Relaxed structures: P63/mmc Ti(0001) on Fm-3m TiN(100)

6 cells of Ti(0001) on 5 of TiN(100), with [11-20] along [011]; the film is strained by +2.1% and −1.7% in the plane and −0.2% along its normal. The learned potential PET-MAD placed the film on the substrate, for up to three pairs of terminations. DFT then relaxed up to 6 Å on each side of the interface, with the rest of the substrate held and the rest of the film rigid, and the same atoms of each slab alone.

The interface (N30Ti60), relaxed in r2SCAN+rVV10:
90
Lattice="2.9929 0 0 0 14.9645 0 0 0 35.84" pbc="T T F"
N 0.001 0 6.925
N 0.001 2.993 6.925
N 0.001 5.985 6.925
N 0.001 8.978 6.925
N 0.001 11.971 6.925
Ti 1.496 1.494 7.107
Ti 1.496 4.487 7.107
Ti 1.496 7.48 7.107
Ti 1.496 10.473 7.107
Ti 1.496 13.466 7.107
N 1.496 1.495 9.088
Ti 2.991 2.991 9.108
N 1.496 4.488 9.088
Ti 2.991 5.984 9.108
N 1.496 7.48 9.088
Ti 2.991 8.977 9.108
N 1.496 10.473 9.088
Ti 2.991 11.969 9.108
N 1.496 13.466 9.088
Ti 2.991 14.962 9.108
N 2.992 -0.001 11.217
Ti 1.494 1.496 11.188
N 2.992 2.992 11.217
Ti 1.494 4.489 11.188
N 2.992 5.984 11.217
Ti 1.494 7.482 11.188
N 2.992 8.977 11.217
Ti 1.494 10.475 11.188
N 2.992 11.97 11.217
Ti 1.494 13.468 11.188
Ti 2.99 0.01 13.332
N 1.495 1.502 13.318
Ti 0 2.99 13.318
N 1.494 4.481 13.318
Ti 2.989 5.978 13.323
N 1.494 7.48 13.294
Ti 2.99 8.972 13.31
N 1.495 10.474 13.292
Ti 0.003 11.976 13.316
N 1.496 13.469 13.295
N 0.003 0.001 15.409
N 2.986 5.983 15.402
Ti 1.486 7.489 15.415
N 2.988 8.981 15.39
Ti 1.499 10.478 15.417
N 0.004 11.966 15.394
Ti 1.501 13.453 15.418
Ti 1.5 1.52 15.462
N 2.992 2.994 15.49
Ti 1.494 4.469 15.455
Ti 2.967 6.046 17.415
Ti 2.983 8.986 17.421
Ti 0.018 11.95 17.419
Ti 0.004 14.901 17.417
N 1.454 7.531 17.55
N 1.5 1.441 17.561
N 1.496 4.55 17.567
N 1.526 10.472 17.559
N 1.504 13.413 17.57
Ti 0.006 3.002 17.664
Ti 1.497 1.091 19.576
Ti 1.55 4.941 19.594
Ti 1.234 7.656 19.626
Ti 1.696 10.428 19.637
Ti 1.483 13.278 19.653
Ti 2.99 3.002 20.53
Ti 0.188 14.469 21.803
Ti 0.502 9.423 21.995
Ti 2.352 6.92 22.054
Ti 2.248 11.908 22.06
Ti 1.822 1.787 22.347
Ti 0.832 4.601 22.286
Ti 2.099 0.256 24.413
Ti 0.602 2.75 24.413
Ti 2.099 5.245 24.413
Ti 0.602 7.739 24.413
Ti 2.099 10.233 24.413
Ti 0.602 12.727 24.413
Ti 2.091 1.995 26.764
Ti 0.595 4.489 26.764
Ti 2.091 6.983 26.764
Ti 0.595 9.477 26.764
Ti 2.091 11.972 26.764
Ti 0.595 14.466 26.764
Ti 2.091 0.275 28.931
Ti 0.595 2.769 28.931
Ti 2.091 5.263 28.931
Ti 0.595 7.757 28.931
Ti 2.091 10.251 28.931
Ti 0.595 12.745 28.931

The strained slab of P63/mmc Ti(0001) alone (Ti30), relaxed in r2SCAN+rVV10:
30
Lattice="2.9929 0 0 0 14.9645 0 0 0 22.4" pbc="T T F"
Ti 2.133 0.314 6.682
Ti 0.635 2.808 6.683
Ti 2.125 5.306 6.682
Ti 0.629 7.795 6.685
Ti 2.119 10.291 6.682
Ti 0.628 12.784 6.683
Ti 2.129 2.034 8.849
Ti 0.627 4.527 8.849
Ti 0.623 9.515 8.85
Ti 2.127 12.01 8.849
Ti 0.635 14.503 8.85
Ti 2.123 7.022 8.852
Ti 2.139 0.292 11.2
Ti 0.643 2.786 11.2
Ti 2.139 5.28 11.2
Ti 0.643 7.774 11.2
Ti 2.139 10.268 11.2
Ti 0.643 12.763 11.2
Ti 2.132 2.031 13.552
Ti 0.635 4.525 13.552
Ti 2.132 7.019 13.552
Ti 0.635 9.513 13.552
Ti 2.132 12.007 13.552
Ti 0.635 14.501 13.552
Ti 2.132 0.311 15.718
Ti 0.636 2.805 15.718
Ti 2.132 5.299 15.718
Ti 0.636 7.793 15.718
Ti 2.132 10.287 15.718
Ti 0.636 12.781 15.718
